Relaxed structures: Im-3m Ta(110) on Pnna BiTaO4(010)

11 cells of Ta(110) on 3 of BiTaO4(010), with [1-13] along [100]; the film is strained by +3.1% and −3.6% in the plane and +0.2% along its normal. The learned potential PET-MAD placed the film on the substrate, for up to three pairs of terminations. DFT then relaxed up to 6 Å on each side of the interface, with the rest of the substrate held and the rest of the film rigid, and the same atoms of each slab alone.

The interface (Bi24O96Ta79), relaxed in r2SCAN+rVV10:
199
Lattice="0 5.6338 0 -14.8889 0 0 0 0 48" pbc="T T F"
Bi -11.312 4.12 7.184
Bi -6.349 4.12 7.184
Bi -1.386 4.12 7.184
O -10.537 2.3 7.769
O -5.574 2.3 7.769
O -0.611 2.3 7.769
O -14.588 4.998 7.91
O -9.625 4.998 7.91
O -4.662 4.998 7.91
O -12.444 0.697 9.017
O -7.481 0.697 9.017
O -2.518 0.697 9.017
O -12.312 3.676 8.993
O -7.349 3.676 8.993
O -2.386 3.676 8.993
Ta -11.178 1.939 9.569
Ta -6.215 1.939 9.569
Ta -1.252 1.939 9.569
Ta -13.755 4.866 9.653
Ta -8.792 4.866 9.653
Ta -3.829 4.866 9.653
O -9.949 0.692 10.332
O -4.986 0.692 10.332
O -0.023 0.692 10.332
O -14.832 3.455 10.284
O -9.87 3.455 10.284
O -4.907 3.455 10.284
O -12.017 2.343 11.336
O -7.054 2.343 11.336
O -2.091 2.343 11.336
O -12.868 5.131 11.437
O -7.905 5.131 11.437
O -2.942 5.131 11.437
Bi -13.529 1.409 12.533
Bi -8.566 1.409 12.533
Bi -3.603 1.409 12.533
Bi -11.286 4.225 12.533
Bi -6.323 4.225 12.533
Bi -1.36 4.225 12.533
O -11.969 0.492 13.677
O -7.006 0.492 13.677
O -2.043 0.492 13.677
O -12.846 3.309 13.677
O -7.883 3.309 13.677
O -2.92 3.309 13.677
O -14.854 2.023 14.827
O -9.891 2.023 14.827
O -4.928 2.023 14.827
O -9.961 4.84 14.827
O -4.998 4.84 14.827
O -0.035 4.84 14.827
Ta -11.167 0.765 15.472
Ta -6.204 0.765 15.472
Ta -1.241 0.765 15.472
Ta -13.648 3.582 15.472
Ta -8.685 3.582 15.472
Ta -3.722 3.582 15.472
O -12.443 2.023 16.117
O -7.48 2.023 16.117
O -2.517 2.023 16.117
O -12.372 4.84 16.117
O -7.409 4.84 16.117
O -2.446 4.84 16.117
O -10.364 0.492 17.268
O -5.401 0.492 17.268
O -0.438 0.492 17.268
O -14.451 3.309 17.268
O -9.488 3.309 17.268
O -4.525 3.309 17.268
Bi -13.768 1.409 18.411
Bi -8.805 1.409 18.411
Bi -3.842 1.409 18.411
Bi -11.047 4.225 18.411
Bi -6.084 4.225 18.411
Bi -1.121 4.225 18.411
O -10.364 2.325 19.555
O -5.401 2.325 19.555
O -0.438 2.325 19.555
O -14.451 5.142 19.555
O -9.488 5.142 19.555
O -4.525 5.142 19.555
O -12.443 0.793 20.705
O -7.48 0.793 20.705
O -2.517 0.793 20.705
O -12.372 3.61 20.705
O -7.409 3.61 20.705
O -2.446 3.61 20.705
Ta -11.167 2.052 21.35
Ta -6.204 2.052 21.35
Ta -1.241 2.052 21.35
Ta -13.648 4.869 21.35
Ta -8.685 4.869 21.35
Ta -3.722 4.869 21.35
O -14.854 0.793 21.995
O -9.891 0.793 21.995
O -4.928 0.793 21.995
O -9.961 3.61 21.995
O -4.998 3.61 21.995
O -0.035 3.61 21.995
O -11.969 2.325 23.146
O -7.006 2.325 23.146
O -2.043 2.325 23.146
O -12.846 5.142 23.146
O -7.883 5.142 23.146
O -2.92 5.142 23.146
Bi -13.529 1.409 24.289
Bi -8.566 1.409 24.289
Bi -3.603 1.409 24.289
Bi -11.286 4.225 24.289
Bi -6.323 4.225 24.289
Bi -1.36 4.225 24.289
O -1.854 0.6 25.302
O -3.041 3.356 25.339
O -6.936 0.548 25.412
O -12.871 3.317 25.434
O -7.998 3.396 25.384
O -11.942 0.498 25.455
O -14.729 1.847 26.436
O -5.212 4.636 26.576
O -4.752 1.844 26.724
O -9.97 2.045 26.712
O -0.186 4.64 26.735
O -9.964 4.838 26.676
Ta -6.128 0.633 27.217
Ta -1.225 0.662 27.179
Ta -13.707 3.358 27.231
Ta -3.715 3.541 27.247
Ta -11.166 0.639 27.261
Ta -8.68 3.493 27.257
O -2.78 5.126 27.357
O -7.418 2.045 27.565
O -2.204 2.266 27.666
O -12.496 4.745 27.739
O -12.47 1.936 27.844
O -7.441 4.839 27.859
O -14.521 3.013 29.146
O -4.296 3.724 29.15
Bi -13.856 0.458 29.235
O -9.352 3.404 29.209
O -1.317 0.037 29.278
O -10.986 0.48 29.321
Bi -8.627 0.722 29.303
O -5.92 0.944 29.286
Bi -3.498 1.056 29.505
Ta -14.824 2.861 31.06
Ta -9.554 3.485 31.141
Ta -4.235 4.185 31.074
Ta -5.832 1.167 31.248
Ta -1.457 5.186 31.202
Ta -11.06 0.383 31.251
Ta -12.204 3.047 31.781
Ta -6.912 3.895 31.762
Ta -2.574 2.143 31.884
Ta -13.69 5.609 31.921
Ta -8.424 0.805 31.993
Ta -4.864 2.894 33.775
Ta -3.534 0.419 33.905
Ta -0.837 0.991 33.86
Ta -10.304 1.976 33.864
Ta -6.212 5.487 33.913
Ta -12.987 1.522 34
Ta -7.555 2.443 33.989
Ta -2.214 3.627 33.98
Ta -14.389 3.982 33.959
Ta -11.687 4.559 33.958
Ta -8.945 4.922 34.054
Ta -10.982 0.425 36.258
Ta -8.275 0.937 36.258
Ta -5.568 1.449 36.258
Ta -2.861 1.961 36.258
Ta -0.154 2.473 36.258
Ta -12.336 2.986 36.258
Ta -9.629 3.498 36.258
Ta -6.921 4.01 36.258
Ta -4.214 4.522 36.258
Ta -1.507 5.034 36.258
Ta -13.689 5.546 36.258
Ta -3.542 0.425 38.622
Ta -0.835 0.937 38.622
Ta -13.016 1.449 38.622
Ta -10.309 1.961 38.622
Ta -7.602 2.474 38.622
Ta -4.895 2.986 38.622
Ta -2.188 3.498 38.622
Ta -14.37 4.01 38.622
Ta -11.663 4.522 38.622
Ta -8.956 5.034 38.622
Ta -6.249 5.546 38.622
Ta -10.991 0.425 40.828
Ta -8.284 0.938 40.828
Ta -5.577 1.45 40.828
Ta -2.87 1.962 40.828
Ta -0.163 2.474 40.828
Ta -12.345 2.986 40.828
Ta -9.637 3.498 40.828
Ta -6.931 4.011 40.828
Ta -4.223 4.523 40.828
Ta -1.516 5.035 40.828
Ta -13.698 5.547 40.828

The strained slab of Im-3m Ta(110) alone (Ta55), relaxed in r2SCAN+rVV10:
55
Lattice="0 5.6338 0 -14.8889 0 0 0 0 22.4" pbc="T T F"
Ta -10.964 0.426 6.612
Ta -8.257 0.938 6.612
Ta -5.55 1.45 6.612
Ta -2.843 1.962 6.612
Ta -0.135 2.474 6.612
Ta -12.317 2.987 6.612
Ta -9.61 3.498 6.612
Ta -6.903 4.011 6.612
Ta -4.196 4.522 6.612
Ta -1.489 5.035 6.612
Ta -13.671 5.547 6.612
Ta -3.519 0.425 8.866
Ta -0.812 0.937 8.866
Ta -12.994 1.45 8.866
Ta -10.287 1.962 8.867
Ta -7.58 2.474 8.866
Ta -4.873 2.986 8.866
Ta -2.166 3.498 8.866
Ta -14.348 4.01 8.866
Ta -11.64 4.523 8.866
Ta -8.933 5.035 8.866
Ta -6.226 5.547 8.866
Ta -10.965 0.426 11.2
Ta -8.258 0.938 11.2
Ta -5.551 1.45 11.2
Ta -2.844 1.962 11.2
Ta -0.137 2.474 11.2
Ta -12.319 2.986 11.2
Ta -9.612 3.499 11.2
Ta -6.905 4.011 11.2
Ta -4.198 4.523 11.2
Ta -1.49 5.035 11.2
Ta -13.672 5.547 11.2
Ta -3.525 0.426 13.563
Ta -0.818 0.938 13.563
Ta -12.999 1.45 13.563
Ta -10.292 1.962 13.563
Ta -7.585 2.474 13.563
Ta -4.878 2.986 13.563
Ta -2.171 3.499 13.563
Ta -14.353 4.011 13.563
Ta -11.646 4.523 13.563
Ta -8.939 5.035 13.563
Ta -6.232 5.547 13.563
Ta -10.974 0.426 15.769
Ta -8.267 0.938 15.769
Ta -5.56 1.451 15.769
Ta -2.853 1.963 15.769
Ta -0.146 2.475 15.769
Ta -12.328 2.987 15.769
Ta -9.621 3.499 15.769
Ta -6.914 4.011 15.769
Ta -4.207 4.524 15.769
Ta -1.5 5.036 15.769
Ta -13.681 5.548 15.769
